Relaxed structures: GaAs/AlAs on In0.3125Ga0.6875As(001)

Each layer is strained to the substrate's lattice, and an alloy is one quasirandom cell.

A superlattice of the two layers (Al6As12Ga6), relaxed in r2SCAN:
24
Lattice="4.092 0 0 0 4.092 0 0 0 33.2084" pbc="T T T"
Ga 0 0 0.683
As 2.046 0 2.068
Ga 2.046 2.046 3.451
As 0 2.046 4.834
Ga 0 0 6.218
As 2.046 0 7.601
Ga 2.046 2.046 8.984
As 0 2.046 10.366
Ga 0 0 11.749
As 2.046 0 13.13
Ga 2.046 2.046 14.513
As 0 2.046 15.902
Al 0 0 17.278
As 2.046 0 18.661
Al 2.046 2.046 20.045
As 0 2.046 21.429
Al 0 0 22.814
As 2.046 0 24.198
Al 2.046 2.046 25.583
As 0 2.046 26.968
Al 0 0 28.353
As 2.046 0 29.738
Al 2.046 2.046 31.122
As 0 2.046 32.501
